Relaxed structures: amorphous SiO2/HfO2 with an oxide layer of 75% Be and 25% Nb

Each slab has the added oxide between SiO2 below and HfO2 above. Learned potentials melted, quenched and relaxed it. DFT then relaxed only its middle, for up to 12 steps.

A slab (Be6Hf24Nb2O107Si24), relaxed in r2SCAN:
163
Lattice="10.5 0 0 0 10.5 0 0 0 28" pbc="T T F"
O 4.816 9.271 5.165
O 5.303 1.534 5.291
O 2.946 6.941 5.388
O 7.318 10.379 5.376
O 1.127 8.597 5.479
O 5.71 4.229 5.592
Si 5.718 0.02 5.739
O 1.994 0.681 5.808
O 5.503 6.865 5.873
Si 4.252 7.87 5.881
O 0.053 6.23 5.955
O 3.381 3.003 6.139
O 7.854 5.862 6.091
Si 1.434 7.113 6.074
O 9.991 10.393 6.082
O 0.699 2.908 6.248
Si 5.011 2.874 6.173
Si 1.025 9.971 6.307
Si 8.499 0.38 6.388
O 8.59 2.023 6.366
Si 6.28 5.552 6.379
Si 2.096 2.129 6.564
Si 9.253 5.872 6.923
Si 9.8 2.844 7.096
O 3.852 8.416 7.348
O 5.594 0.103 7.362
O 9.397 4.352 7.462
O 5.571 2.79 7.718
O 1.685 7.072 7.693
O 1.512 9.627 7.837
O 8.112 10.235 7.831
O 6.005 5.307 7.98
O 2.183 1.842 8.169
O 9.069 6.907 8.187
Si 2.499 8.381 8.229
O 10.091 1.973 8.432
Si 6.66 10.375 8.544
Si 5.738 3.947 8.856
O 6.222 8.928 9.148
Si 1.013 1.955 9.274
O 4.199 4.023 9.486
O 9.613 9.072 9.65
O 6.779 0.918 9.732
Si 9.212 7.493 9.727
O 2.832 8.466 9.775
O 1.566 3.259 10.096
O 6.747 3.696 10.081
O 0.86 0.669 10.219
O 7.748 7.308 10.481
Si 3.099 3.579 10.588
Si 6.45 8.301 10.617
O 10.415 6.918 10.732
Si 10.218 10.147 10.723
Si 7.365 0.524 11.21
O 4.998 7.724 11.152
Si 3.553 8.523 11.22
O 8.973 0.52 11.256
O 3.632 2.341 11.512
O 6.83 9.547 11.583
Si 6.916 3.335 11.684
O 3.048 4.75 11.727
O 0.472 9.257 11.846
O 3.692 9.982 11.815
O 6.729 1.731 12.045
O 8.492 3.533 12.012
O 2.424 7.449 12.018
Si 0.683 7.671 11.991
Be 3.9 0.952 12.22
O 5.856 4.095 12.614
Be 2.941 6.004 12.603
O 10.257 1.946 13.435
Si 9.245 3.22 13.429
Hf 3.949 3.591 13.402
O 0.23 7.184 13.43
O 4.554 1.48 13.592
O 10.069 4.515 13.804
O 3.38 5.617 13.995
O 2.209 2.934 14.071
O 7.049 10.154 14.158
O 1.73 0.403 14.498
Si 1.036 1.865 14.482
O 7.993 3.051 14.539
Nb 5.709 0.485 14.8
O 7.927 5.846 14.82
Hf 9.995 6.123 14.927
O 5.095 3.793 15.17
O 4.307 9.721 15.166
Be 2.878 10.468 15.341
Nb 6.93 4.414 15.365
Be 2.711 5.675 15.369
O 1.23 5.376 15.601
O 0.425 2.343 15.927
O 10.228 7.411 16.587
O 5.993 0.783 16.676
O 3.279 5.414 16.8
O 6.103 5.695 16.768
O 2.736 0.069 16.9
O 2.806 8.037 16.905
O 3.009 2.894 17.024
Hf 1.174 3.857 17.006
O 9.96 10.221 16.993
O 6.865 3.411 17.093
O 9.582 4.676 17.052
Hf 4.718 4.018 17.325
O 6.468 8.602 17.315
Hf 0.996 9.001 17.308
Hf 4.533 9.2 17.301
Be 8.341 3.939 17.912
Be 7.789 9.053 18.018
Hf 9.989 1.083 18.399
Hf 2.913 1.398 18.441
Hf 6.623 1.55 18.441
Hf 9.852 6.368 18.368
Hf 2.853 6.589 18.435
Hf 6.425 6.739 18.44
O 1.037 2.374 18.527
O 8.486 2.456 18.509
O 8.305 7.696 18.581
O 4.815 2.456 18.66
O 1.193 5.125 18.738
O 4.579 7.68 18.67
O 1.029 7.644 18.774
O 7.976 10.406 18.81
O 4.627 5.191 18.947
O 8.029 5.162 18.901
O 1.187 10.341 18.926
O 4.531 10.427 18.867
O 2.881 1.06 20.536
O 6.376 1.056 20.537
O 9.881 1.055 20.542
O 2.883 6.31 20.543
O 6.378 6.306 20.546
O 9.878 6.306 20.546
O 2.875 3.783 20.738
O 6.377 3.782 20.737
O 9.881 3.779 20.737
O 2.877 9.034 20.741
O 6.379 9.029 20.736
O 9.878 9.03 20.733
Hf 1.128 4.894 21.03
Hf 4.627 4.896 21.031
Hf 8.13 4.896 21.028
Hf 1.127 10.146 21.023
Hf 4.63 10.144 21.024
Hf 8.128 10.145 21.023
Hf 2.878 2.307 22.123
Hf 6.376 2.308 22.121
Hf 9.879 2.309 22.124
Hf 2.878 7.56 22.128
Hf 6.379 7.558 22.128
Hf 9.879 7.562 22.125
O 1.136 1.014 22.496
O 4.63 1.014 22.495
O 8.121 1.017 22.493
O 8.13 3.456 22.548
O 1.134 6.266 22.5
O 4.628 6.263 22.505
O 8.13 6.266 22.501
O 4.63 8.703 22.549
O 8.129 8.707 22.549
O 1.126 3.454 22.556
O 4.624 3.454 22.552
O 1.124 8.707 22.55

A slab (Be6Hf24Nb2O107Si24), relaxed in r2SCAN:
163
Lattice="10.5 0 0 0 10.5 0 0 0 28" pbc="T T F"
O 3.835 1.949 5.2
O 5.42 7.312 5.199
O 4.566 9.791 5.282
O 4.214 4.76 5.447
O 7.179 9.641 5.36
O 2.009 0.063 5.633
O 2.869 7.014 5.738
O 0.617 8.298 5.69
O 9.753 10.49 5.692
Si 3.579 0.453 5.843
O 0.619 5.64 5.826
Si 5.799 8.831 5.765
Si 4.319 6.324 5.942
O 7.817 1.751 6.049
Si 3.627 3.347 6.046
Si 8.202 0.136 6.172
O 2.006 3.444 6.223
Si 0.658 9.84 6.188
O 9.778 3.491 6.334
Si 1.352 7.005 6.286
Si 0.667 4.243 6.656
Si 8.435 2.931 7.034
O 3.978 0.544 7.421
O 4.425 3.103 7.442
O 5.976 8.555 7.358
O 4.625 6.351 7.545
O 7.401 4.099 7.557
O 0.725 9.852 7.797
O 8.092 10.269 7.767
O 1.272 7.04 7.92
Si 4.677 1.736 8.28
O 0.771 4.534 8.255
O 8.822 2.155 8.401
Si 5.634 7.336 8.371
O 6.238 1.427 8.604
Si 7.788 0.97 8.815
O 6.863 6.361 8.821
Si 7.224 4.798 9.011
Si 1.12 5.918 9.07
Si 1.048 10.081 9.354
O 1.874 0.947 9.585
O 4.081 2.066 9.739
O 4.898 7.914 9.677
O 6.047 3.971 9.79
O 8.457 4.744 10.03
O 2.453 5.607 9.959
O 10.16 10.485 10.038
O 0.026 6.521 10.125
O 1.72 8.874 10.128
O 7.726 0.278 10.278
Si 2.741 1.805 10.597
O 2.032 3.213 10.957
Si 8.996 10.157 11.059
Si 2.72 4.651 11.245
Si 4.895 8.356 11.246
O 5.118 9.989 11.235
Si 5.656 3.649 11.301
O 9.077 8.531 11.327
Be 8.232 5.111 11.426
Be 2.103 8.268 11.422
Si 10.075 7.263 11.48
O 4.283 4.41 11.623
O 5.722 2.14 11.875
O 3.264 1.135 11.991
O 6.106 7.619 11.976
O 3.472 7.996 11.991
Si 4.852 0.756 12.199
O 6.873 4.507 12.203
O 9.178 6.078 12.296
O 9.093 0.56 12.382
O 0.887 7.683 12.394
O 2.106 5.34 12.551
Be 6.92 7.641 13.197
O 5.257 0.314 13.699
Be 9.446 5.471 13.722
O 0.405 2.969 13.803
Si 6.945 4.772 13.863
Hf 9.691 1.303 14.046
Hf 1.991 6.643 13.956
O 7.592 8.712 14.027
O 8.467 4.358 14.203
O 6.87 6.362 14.175
O 0.472 10.399 14.317
O 5.641 4.116 14.563
O 0.19 5.712 14.595
O 3.875 6.509 14.766
O 2.42 8.706 14.9
Hf 6.506 9.98 14.938
O 8.013 0.857 15.042
O 2.835 0.979 15.098
O 2.409 4.473 15.07
Si 1.829 10.222 15.15
Nb 0.476 3.826 15.405
Be 6.826 7.001 15.619
Nb 4.162 4.716 15.65
O 9.739 2.448 15.978
O 5.796 8.132 15.976
Hf 3.746 7.93 16.433
O 2.009 6.796 16.724
O 1.591 2.9 16.775
O 7.315 6.147 16.828
O 1.416 10.389 16.761
O 6.517 0.144 16.88
O 4.306 3.181 16.895
O 3.959 9.945 16.937
Hf 8.272 1.257 17.127
Hf 3.041 1.351 17.094
O 7.26 3.22 17.085
O 4.59 5.851 17.105
Be 7.51 4.72 17.411
O 10.229 4.821 17.401
O 9.197 9.973 17.398
Hf 0.88 6.412 18.219
Hf 5.771 2.884 18.441
Hf 0.506 3.147 18.449
Hf 6.011 6.779 18.4
O 4.432 8.059 18.424
Hf 5.444 9.96 18.412
Hf 0.304 10.226 18.413
O 4.479 1.3 18.604
O 9.705 1.672 18.568
O 1.136 8.37 18.84
O 1.762 1.399 18.86
O 7.017 1.376 18.938
O 6.765 4.838 18.886
O 6.944 8.447 18.912
O 1.79 4.835 18.973
O 5.75 10.118 20.548
O 0.503 3.115 20.556
O 5.748 3.131 20.555
O 0.506 6.618 20.558
O 5.752 6.621 20.555
O 0.5 10.124 20.551
O 8.276 3.124 20.75
O 8.282 6.619 20.745
O 3.027 10.123 20.743
O 3.027 3.125 20.755
O 3.03 6.622 20.751
O 8.274 10.12 20.754
Hf 1.912 1.372 21.037
Hf 7.164 1.373 21.037
Hf 1.914 4.873 21.043
Hf 7.161 4.873 21.04
Hf 1.914 8.373 21.035
Hf 7.163 8.368 21.036
Hf 4.498 3.124 22.141
Hf 9.748 3.12 22.139
Hf 4.499 6.623 22.141
Hf 9.747 6.619 22.138
Hf 4.498 10.122 22.131
Hf 9.75 10.12 22.136
O 0.541 1.368 22.51
O 5.79 1.374 22.503
O 0.541 4.868 22.512
O 5.792 4.876 22.515
O 0.541 8.375 22.505
O 5.792 8.373 22.508
O 3.351 1.371 22.562
O 8.601 1.373 22.564
O 3.35 4.876 22.572
O 8.6 4.873 22.567
O 3.351 8.376 22.562
O 8.601 8.366 22.564

A slab (Be6Hf24Nb2O107Si24), relaxed in r2SCAN:
163
Lattice="10.5 0 0 0 10.5 0 0 0 28" pbc="T T F"
O 3.696 0.195 5.193
O 1.957 2.213 5.231
O 0.95 10.071 5.28
O 6.264 9.827 5.393
O 7.103 7.134 5.567
O 8.821 9.131 5.576
Si 2.177 0.62 5.653
O 6.562 4.452 5.661
O 1.336 4.87 5.747
O 9.173 5.46 5.657
O 0.394 7.495 5.908
Si 5.102 0.3 6.05
O 3.919 3.954 6.006
Si 7.304 8.705 6.021
Si 2.313 3.588 6.097
Si 7.601 5.665 6.104
Si 10.387 9.056 6.064
O 5.554 1.892 6.169
Si 0.138 5.901 6.258
Si 5.445 3.518 6.464
O 2.238 0.575 7.262
O 4.855 10.169 7.534
O 2.057 3.175 7.645
O 6.982 8.707 7.635
O 10.259 9.547 7.607
O 7.612 5.646 7.726
O 0.058 5.784 7.872
O 5.776 3.847 8.053
Si 1.889 1.726 8.329
O 4.657 7.613 8.439
Si 5.565 8.991 8.399
O 2.362 6.483 8.499
O 0.335 1.472 8.726
Si 6.919 4.729 8.857
Si 10.296 10.442 8.935
Si 0.977 6.01 9.176
Si 3.509 7.147 9.423
O 2.793 1.821 9.633
O 8.853 10.491 9.637
O 7.847 3.644 9.681
O 5.906 9.296 9.918
O 0.878 9.83 9.93
O 6.223 5.485 10.115
O 1.058 4.787 10.236
O 2.954 8.427 10.233
O 0.603 7.194 10.325
O 3.815 6.063 10.547
Si 1.429 8.582 10.739
O 4.832 0.967 10.787
Si 3.72 2.106 10.917
O 4.48 3.543 10.87
Si 4.962 5.069 11.06
Si 8.688 0.442 11.202
Si 8.39 3.42 11.206
Si 5.752 10.25 11.191
O 9.193 2.013 11.265
O 9.21 4.816 11.506
O 7.143 0.391 11.582
Nb 0.47 5.16 12.063
O 9.456 9.963 12.175
O 2.921 1.869 12.275
O 1.399 8.965 12.29
O 5.158 9.332 12.387
O 7.422 3.322 12.525
O 5.163 5.416 12.647
O 2.444 4.923 12.672
Be 0.32 9.99 12.715
Be 2.346 0.723 13.006
O 0.365 3.566 12.977
O 0.297 6.644 13.34
O 0.86 0.727 13.433
O 3.37 7.622 13.437
Si 4.294 8.937 13.655
Nb 3.66 5.472 13.862
Be 1.807 7.491 14.001
O 3.34 10.316 13.989
Si 7.459 2.759 14.054
O 7.195 1.2 14.228
Be 10.132 7.748 14.373
Hf 0.382 2.345 14.485
O 8.942 2.901 14.903
O 8.758 8.039 14.937
O 0.972 8.496 14.918
O 6.529 3.695 14.979
O 2.235 6.253 14.99
O 5.144 8.7 14.999
O 4.021 4.246 15.205
Si 3.482 0.707 15.412
O 2.232 1.747 15.4
O 4.973 1.306 15.547
Be 6.612 0.794 15.565
O 0.925 3.998 15.633
Be 1.102 5.52 15.689
Si 8.327 8.674 16.334
O 7.199 9.932 16.43
Hf 5.332 3.334 16.508
O 3.328 10.123 16.629
O 0.388 6.509 16.698
O 10.412 1.592 16.792
O 6.956 1.855 16.905
Hf 1.416 8.355 16.9
O 7.144 7.588 17.032
Hf 5.197 8.531 16.968
O 9.803 9.088 17.038
Hf 8.735 2.942 17.068
O 3.421 7.524 17.078
Hf 1.604 2.964 17.289
O 3.566 2.429 17.411
O 7.534 4.455 17.481
O 5.053 4.955 17.787
O 10.221 3.918 18.038
O 2.095 4.718 18.159
O 1.494 9.789 18.323
Hf 6.968 6.058 18.433
O 5.205 9.904 18.381
Hf 10.224 0.24 18.483
Hf 6.964 0.53 18.537
Hf 3.541 0.747 18.523
Hf 0.102 5.768 18.544
Hf 3.512 6.066 18.497
O 8.672 1.89 18.88
O 5.272 7.219 18.936
O 1.654 1.771 18.98
O 8.81 6.686 18.953
O 1.65 7.134 18.965
O 8.498 9.871 18.955
O 5.276 1.795 19.073
O 3.459 0.667 20.626
O 6.964 0.668 20.627
O 10.463 0.667 20.628
O 3.467 5.918 20.627
O 6.969 5.918 20.623
O 10.464 5.917 20.625
O 3.468 3.195 20.826
O 6.97 3.196 20.823
O 10.467 3.195 20.825
O 3.467 8.446 20.821
O 6.965 8.445 20.818
O 10.467 8.445 20.821
Hf 1.716 2.083 21.112
Hf 5.219 2.085 21.111
Hf 8.717 2.083 21.113
Hf 1.717 7.334 21.108
Hf 5.216 7.334 21.106
Hf 8.716 7.333 21.106
Hf 3.468 4.669 22.213
Hf 6.97 4.673 22.211
Hf 10.467 4.669 22.213
Hf 3.465 9.921 22.211
Hf 6.965 9.918 22.21
Hf 10.465 9.92 22.211
O 1.714 0.715 22.585
O 5.213 0.716 22.583
O 8.715 0.716 22.587
O 1.716 3.523 22.64
O 5.22 3.525 22.637
O 8.718 3.526 22.637
O 1.718 5.965 22.581
O 5.219 5.966 22.58
O 8.717 5.968 22.584
O 1.716 8.774 22.633
O 5.216 8.774 22.634
O 8.714 8.775 22.63

A slab (Be6Hf24Nb2O107Si24), relaxed in r2SCAN:
163
Lattice="10.5 0 0 0 10.5 0 0 0 28" pbc="T T F"
O 8.274 3.358 5.124
O 6.327 1.685 5.205
O 5.627 4.313 5.439
O 10.084 5.055 5.533
O 4.597 10.316 5.565
O 1.891 0.118 5.664
Si 6.782 3.162 5.695
O 0.167 2.249 5.838
Si 9.652 3.538 5.979
O 1.067 7.062 5.986
O 9.02 7.674 6.005
O 9.786 10.264 5.965
Si 5.993 0.391 6.133
O 7.184 9.766 6.067
O 3.271 8.268 6.205
O 3.303 5.57 6.28
Si 10.114 6.482 6.343
Si 3.222 9.884 6.285
Si 0.534 0.724 6.367
Si 8.67 9.215 6.495
Si 4.653 4.762 6.705
Si 2.508 6.942 6.697
O 6.888 3.154 7.324
O 4.352 3.371 7.541
O 9.363 3.619 7.563
O 5.704 0.952 7.657
O 5.41 5.811 7.67
O 3.261 10.345 7.837
O 9.987 6.098 7.935
O 0.81 0.624 7.997
Si 5.638 2.513 8.13
O 8.748 9.251 8.117
O 2.224 7.022 8.29
Si 9.175 4.836 8.601
O 6.569 7.898 8.615
Si 2.168 0.381 8.887
O 7.698 5.417 8.865
Si 6.348 6.304 8.87
Si 7.73 8.828 9.344
O 1.387 9.361 9.358
Si 2.003 7.906 9.627
O 5.843 2.877 9.659
O 9.928 4.63 10.009
O 7.016 10.065 10.124
O 2.886 0.659 10.295
O 5.573 6.128 10.256
O 1.131 6.799 10.429
O 8.508 7.948 10.52
O 3.298 8.349 10.527
Si 0.406 5.484 10.977
Si 5.479 2.861 11.225
O 3.856 2.944 11.288
Si 3.282 9.816 11.281
O 1.386 4.327 11.533
Si 6.364 10.454 11.594
Si 5.19 5.74 11.746
O 4.811 10.019 11.694
O 6.274 1.587 11.777
O 3.612 5.435 11.904
Si 9.315 7.822 11.925
O 5.958 4.253 12.04
Si 2.876 4.004 12.056
O 9.966 6.272 12.095
O 10.387 8.989 12.064
O 2.288 9.784 12.557
O 0.403 1.127 12.714
O 7.229 9.821 12.754
O 5.567 6.78 12.866
Si 0.723 10.084 12.964
O 8.485 7.652 13.349
O 2.859 3.451 13.554
O 8.297 4.691 13.616
Be 7.27 8.663 13.733
Be 6.839 4.292 13.849
Be 9.251 3.566 14.041
Be 10.207 1.333 14.075
O 8.867 2.108 14.061
O 6.354 2.822 14.232
Nb 9.455 6.128 14.403
Be 7.444 1.759 14.472
O 0.032 4.396 14.486
O 0.168 9.969 14.536
Hf 5.02 7.012 14.806
O 0.559 7.125 14.751
O 3.178 7.869 14.946
O 6.398 8.298 14.904
O 6.143 5.179 15.003
Hf 4.667 3.422 15.143
Hf 1.693 3.276 15.27
O 3.5 5.06 15.412
O 7.148 0.646 15.511
O 0.48 1.755 15.457
O 3.348 2.188 15.743
Si 1.786 7.644 15.688
O 8.548 6.267 15.933
Hf 0.089 0.028 16.601
O 1.375 8.877 16.727
O 8.323 3.796 16.896
O 1.912 6.588 16.938
O 5.135 6.6 16.941
Hf 6.991 5.26 17.029
O 8.753 9.143 16.965
O 5.22 3.866 17.114
Nb 7.196 10.375 17.14
O 1.818 3.926 17.173
O 5.528 9.454 17.167
O 9.092 1.056 17.519
Hf 3.451 5.399 17.451
O 1.501 0.882 17.802
O 6.726 1.497 18.238
Be 2.88 0.296 18.338
O 7.173 6.848 18.336
Hf 8.593 2.73 18.485
Hf 5.332 8.032 18.522
O 3.641 1.589 18.667
Hf 1.807 2.693 18.713
O 10.426 6.855 18.674
Hf 1.616 7.913 18.66
Hf 8.873 8.028 18.708
Hf 5.244 2.697 18.805
O 3.523 6.975 18.825
O 6.935 4.061 19.036
O 0.032 9.367 19.032
O 3.293 9.47 18.966
O 10.435 3.309 19.072
O 3.497 4.092 19.08
O 7.082 9.297 19.091
O 1.737 0.622 20.654
O 5.238 0.626 20.656
O 8.728 0.626 20.656
O 1.737 5.873 20.659
O 5.238 5.878 20.66
O 8.729 5.878 20.661
O 1.74 3.347 20.85
O 5.242 3.349 20.856
O 8.739 3.35 20.853
O 1.739 8.596 20.852
O 5.239 8.599 20.856
O 8.738 8.599 20.854
Hf 3.49 4.462 21.141
Hf 6.989 4.467 21.145
Hf 10.49 4.462 21.142
Hf 3.491 9.711 21.139
Hf 6.989 9.716 21.142
Hf 10.49 9.711 21.138
Hf 1.74 1.875 22.237
Hf 5.24 1.876 22.241
Hf 8.738 1.877 22.24
Hf 1.739 7.126 22.242
Hf 5.24 7.127 22.245
Hf 8.738 7.128 22.245
O 3.489 0.581 22.61
O 6.988 0.583 22.617
O 10.487 0.581 22.607
O 3.489 5.831 22.615
O 6.987 5.833 22.623
O 10.488 5.832 22.613
O 3.489 3.022 22.667
O 6.991 3.024 22.668
O 10.491 3.022 22.666
O 3.489 8.274 22.669
O 6.991 8.275 22.67
O 10.49 8.274 22.667

A slab (Be6Hf24Nb2O107Si24), relaxed in r2SCAN:
163
Lattice="10.5 0 0 0 10.5 0 0 0 29" pbc="T T F"
O 10.432 10.447 5.389
O 2.629 0.649 5.49
O 0.204 5.222 5.487
O 7.85 9.579 5.513
O 2.8 4.302 5.607
O 0.784 2.546 5.668
O 5.471 4.987 5.719
O 8.093 5.905 5.678
O 9.876 7.841 5.841
O 6.049 7.687 5.872
O 5.212 10.276 5.886
Si 1.084 0.961 5.971
Si 1.238 4.073 6.069
Si 9.383 9.387 6.082
O 4.524 2.376 6.203
Si 6.55 6.152 6.186
Si 9.622 6.257 6.188
Si 4.257 4.004 6.302
Si 6.425 9.243 6.27
Si 4.026 0.804 6.359
O 1.032 0.646 7.559
O 1.184 4.244 7.68
O 9.28 9.691 7.688
O 6.723 6.075 7.78
O 9.85 6.064 7.807
O 3.598 0.367 7.892
O 4.113 4.438 7.86
O 6.734 9.429 7.873
Si 8.024 10.09 8.636
Si 2.177 0.593 8.681
O 7.815 1.216 8.726
Si 0.467 5.274 8.7
O 5.628 2.714 9.006
O 7.881 3.966 9.135
Si 7.103 5.433 9.202
Si 4.669 4.028 9.308
O 2.133 2.035 9.384
Si 7.179 2.506 9.483
O 1.112 6.515 9.583
O 0.558 4.155 9.949
O 5.688 5.116 9.931
O 1.852 10.054 9.864
O 7.95 6.547 9.996
O 8.221 9.31 10.019
Si 1.908 3.305 10.317
O 3.374 4.018 10.273
Si 7.575 7.983 10.719
O 6.015 8.103 10.926
O 7.299 2.202 11.064
Si 1.129 6.824 11.19
Si 1.366 9.918 11.418
O 0.899 8.374 11.525
O 10.486 0.24 11.805
O 2.597 6.486 11.822
O 1.718 2.884 11.857
Be 5.485 9.076 11.945
O 10.39 6.037 11.959
O 8.442 7.862 12.097
O 6.229 10.382 12.063
Si 6.957 1.246 12.33
O 5.14 6.025 12.508
O 2.455 10.393 12.48
Si 3.871 6.921 12.739
Si 9.127 6.606 12.819
O 4.21 8.529 12.847
O 8.387 1.109 13.165
O 5.859 2.132 13.188
Si 9.949 0.702 13.252
Be 6.226 5.403 13.277
O 7.886 5.598 13.343
Si 1.757 2.728 13.425
Be 3.3 9.767 13.594
O 0.436 1.878 13.844
O 3.24 2.31 13.971
Si 4.725 1.713 14.249
O 1.527 4.179 14.189
O 9.764 7.141 14.226
O 3.323 6.588 14.309
O 4.616 0.114 14.522
O 7.464 8.913 14.528
O 10.158 10.076 14.492
O 5.92 4.749 14.642
O 2.472 9.656 15.086
Nb 8.97 8.584 15.235
Nb 2.41 5.365 15.317
O 9.226 3.826 15.367
Hf 7.767 5.069 15.439
Be 1.009 10.192 15.597
O 5.327 2.336 15.663
Be 5.32 3.971 15.884
Be 6.45 1.427 16.291
O 1.308 6.337 16.345
O 8.266 6.772 16.322
O 0.877 1.159 16.428
O 8.002 1.504 16.435
O 3.635 4.384 16.421
Hf 3.987 9.667 16.353
Hf 9.857 2.567 16.704
O 0.668 9.179 16.837
O 6.481 4.292 16.958
O 8.572 9.155 17.079
O 5.891 0.234 17.205
O 3.308 7.989 17.409
O 0.847 3.853 17.549
O 3.29 0.436 17.64
O 6.065 7.578 17.686
Hf 1.275 7.708 17.932
Hf 8.072 0.338 18.123
O 8.807 3.671 18.217
Hf 7.954 7.484 18.21
Hf 1.294 0.549 18.357
Hf 3.078 4.077 18.438
O 9.831 1.113 18.462
O 9.966 6.795 18.462
O 4.647 2.822 18.722
Hf 6.601 3.836 18.89
Hf 10.27 4.837 18.902
O 4.467 5.423 18.877
Hf 4.639 7.45 18.941
Hf 5.006 0.795 19.011
O 6.933 1.773 19.089
O 1.821 5.714 19.147
O 2.072 2.252 19.243
O 1.597 9.24 19.292
O 7.599 5.715 19.412
O 7.636 9.25 19.367
O 4.648 9.415 19.427
O 5.746 7.412 20.749
O 0.403 4.196 20.775
O 5.807 4.15 20.873
O 0.581 0.522 20.993
O 0.559 7.435 21.032
O 3.005 7.548 21
O 3.022 0.43 21.145
O 5.817 0.583 21.057
O 3.083 4.086 21.059
Hf 2.182 2.294 21.287
O 8.277 3.787 21.349
Hf 1.976 5.749 21.305
Hf 7.009 9.243 21.293
Hf 1.894 9.245 21.369
Hf 7.218 5.613 21.476
O 8.253 7.639 21.52
O 8.328 0.154 21.945
Hf 7.13 2.092 22.435
Hf 4.492 7.521 22.414
Hf 9.856 3.972 22.533
Hf 4.612 4.222 22.568
Hf 9.915 7.314 22.571
Hf 4.544 0.335 22.666
Hf 10.089 0.635 22.666
O 3.769 2.299 22.737
O 0.853 2.298 22.812
O 0.662 5.724 22.875
O 3.349 5.839 22.903
O 5.841 6.051 22.85
O 5.788 9.058 22.862
O 8.722 5.664 22.994
O 0.261 9.209 23.019
O 3.238 9.181 22.976
O 8.94 2.244 23.375
O 6.301 3.577 23.354
O 6.07 1.025 23.674

A slab (Be6Hf24Nb2O107Si24), relaxed in r2SCAN:
163
Lattice="10.5 0 0 0 10.5 0 0 0 28" pbc="T T F"
O 8.019 7.15 5.153
O 6.321 9.27 5.258
O 5.318 6.712 5.405
O 4.869 4.063 5.546
O 8.17 0.663 5.608
Si 6.573 7.713 5.731
O 5.598 1.404 5.78
O 0.346 6.641 5.8
Si 6.651 0.181 6.045
O 3.066 2.214 5.958
Si 4.449 5.534 6.146
O 2.818 5.676 6.052
O 0.367 1.914 6.197
Si 9.285 6.987 6.192
Si 4.62 2.615 6.278
O 8.524 3.012 6.377
Si 9.27 1.555 6.473
O 1.88 10.378 6.524
Si 1.857 1.486 6.755
Si 1.638 6.504 6.802
O 9.398 8.479 6.844
O 8.886 5.684 7.074
O 2.342 7.92 7.122
O 6.735 7.722 7.351
Si 8.494 4.187 7.49
O 6.513 10.289 7.643
O 4.791 5.529 7.741
O 9.37 0.597 7.797
Si 1.972 9.331 7.757
O 4.869 2.918 7.88
Si 9.541 9.507 8.1
O 7.057 4.287 8.19
O 2.27 1.735 8.343
O 1.124 5.967 8.269
O 9.59 3.572 8.518
Si 5.484 4.293 8.535
Si 6.81 8.898 8.461
O 0.569 9.319 8.593
O 3.149 9.835 8.749
O 8.325 9.07 9.08
Si 2.862 0.745 9.536
O 5.886 8.345 9.66
Si 1.232 5.88 9.851
Si 9.463 4.216 10.083
O 5.356 4.482 10.113
O 10.159 5.69 10.234
O 4.203 1.326 10.252
O 1.985 7.218 10.357
O 1.937 4.525 10.45
O 6.623 2.317 10.689
O 7.995 4.481 10.699
O 1.875 0.407 10.79
Si 5.532 1.242 11.149
O 10.255 3.248 11.11
Si 6.542 3.907 11.059
Si 5.732 8.727 11.228
O 6.202 10.297 11.21
O 4.076 8.775 11.525
Si 2.991 7.46 11.599
Si 1.176 3.792 11.702
O 3.87 6.182 11.917
Si 1.419 0.877 12.278
O 1.849 2.456 12.32
O 10.344 0.477 12.424
O 6.481 7.948 12.381
O 6.101 4.135 12.579
O 5.329 1.554 12.784
O 1.073 4.834 12.924
O 2.186 7.98 12.903
Be 4.192 6.162 13.381
O 2.199 0.266 13.612
O 7.94 0.601 13.579
Si 9.443 10.419 13.666
Si 6.337 0.706 13.85
Be 6.094 8.077 13.912
O 9.328 8.862 13.88
Hf 3.503 9.097 13.87
O 5.557 9.817 14.087
O 3.76 4.883 14.204
O 4.609 7.422 14.175
Hf 5.316 3.626 14.303
Be 8.624 7.767 14.605
Hf 1.754 4.658 14.757
O 10.377 0.501 14.947
O 6.807 4.802 14.937
O 6.222 1.868 15
O 9.489 6.467 15.103
O 7.149 7.712 15.099
O 10.236 3.755 15.166
Be 1.517 10.482 15.209
O 2.356 2.941 15.412
Nb 8.554 4.811 15.501
O 2.471 9.099 15.534
O 1.665 6.162 16.121
Nb 9.944 2.019 16.306
O 8.233 3.053 16.265
O 1.621 0.753 16.63
O 4.88 3.437 16.58
O 4.905 8.654 16.733
O 8.362 0.793 16.828
O 4.812 6.212 16.865
O 4.799 0.975 16.957
Hf 3.116 7.543 17.014
Hf 6.573 2.11 17.131
Hf 3.121 2.233 17.1
Hf 10.308 6.888 17.077
Hf 6.517 7.451 17.055
O 8.468 5.447 17.267
O 8.741 8.205 17.362
O 1.02 8.352 17.519
O 0.166 2.699 17.714
Hf 4.766 4.797 18.249
O 2.893 3.805 18.298
Hf 4.884 9.994 18.312
Hf 8.349 9.954 18.335
Hf 1.513 10.095 18.344
O 6.646 3.68 18.409
O 3.205 8.879 18.542
O 6.594 8.86 18.507
O 0.249 5.856 18.647
Be 7.637 4.903 18.655
O 10.162 0.27 18.763
O 6.676 0.848 18.761
O 3.098 0.919 18.805
O 6.587 6.123 18.772
O 3.046 6.175 18.756
Be 1.743 5.11 18.869
O 1.419 4.903 20.433
O 4.915 4.905 20.436
O 8.424 4.907 20.435
O 1.415 10.154 20.428
O 4.925 10.155 20.429
O 8.419 10.157 20.428
O 1.423 2.183 20.616
O 4.918 2.183 20.621
O 8.421 2.183 20.622
O 1.421 7.429 20.626
O 4.92 7.431 20.623
O 8.418 7.432 20.624
Hf 3.17 1.065 20.907
Hf 6.669 1.066 20.91
Hf 10.171 1.063 20.908
Hf 3.169 6.312 20.918
Hf 6.668 6.315 20.915
Hf 10.169 6.313 20.918
Hf 1.422 3.647 22.014
Hf 4.919 3.648 22.017
Hf 8.422 3.648 22.015
Hf 1.419 8.898 22.013
Hf 4.92 8.9 22.012
Hf 8.419 8.903 22.013
O 3.169 2.495 22.441
O 6.669 2.501 22.438
O 10.173 2.498 22.435
O 3.165 4.939 22.392
O 6.67 4.941 22.386
O 10.174 4.941 22.392
O 3.172 7.749 22.444
O 6.668 7.752 22.441
O 10.168 7.751 22.441
O 3.167 10.189 22.375
O 6.671 10.195 22.384
O 10.169 10.193 22.383
